Computed properties of Zn2AsH (P4/mmm)

Zn2AsH was modelled from Mg2AsH (P4/mmm; itself a randomly generated crystal) by replacing Mg by Zn.

Method
We optimised the atoms and lattice with plane-wave PBEsol, keeping the symmetry. For comparison we relaxed it with the machine-learned potential PET-OMAD-S.

Computing times, on virtual CPUs of a shared Intel Xeon (Granite Rapids) server
Method | k-points | One run
PBEsol | 9×9×10 | 6.2 s on 1 CPU
HSE06+SOC | 5×5×6 | 86 s on 6 CPUs
PET-OMAD-S | n/a | under 1 s on 1 CPU
One run is the wall time to compute the 4-atom cell from scratch, at fixed geometry with those k-points, plus any analysis of its bands, orbitals and charges, which differs between methods.

A machine-learned potential finds that this structure, once disturbed, distorts and gains at least 80 meV per atom. The density of states is a broadened average over interpolated bands, and can be 20% or more from the value at the Fermi level itself. The Fermi velocity is from interpolated bands, which at times puts it 10 to 20% too low.

Properties
Property | PBEsol | PET-OMAD-S
Formation energy (eV/atom) | 0.148 | 0.123
Volume per atom (Å³) | 13.90 | 13.84
Bulk modulus (GPa) | 85 | 84
Density of states at E_F (states/eV per atom) | 0.26 | n/a
Shear modulus (GPa) | 27 | 30
Debye temperature from elasticity (K) | 291 | 305
Highest phonon at Γ (cm⁻¹) | 620 | 645
Mean Fermi velocity (10⁵ m/s) | 8.9 | n/a

It has no band gap in PBEsol.

Stability
At 0 K, PBEsol finds a vibration that is very soft or unstable. In PBEsol it is unstable against its elements.

Structure
The crystal is tetragonal, P4/mmm (No. 123), with a = 3.928 Å, c = 3.604 Å. Its sites are H 1a (0, 0, 0); Zn 2f (0, 1/2, 0); As 1d (1/2, 1/2, 1/2).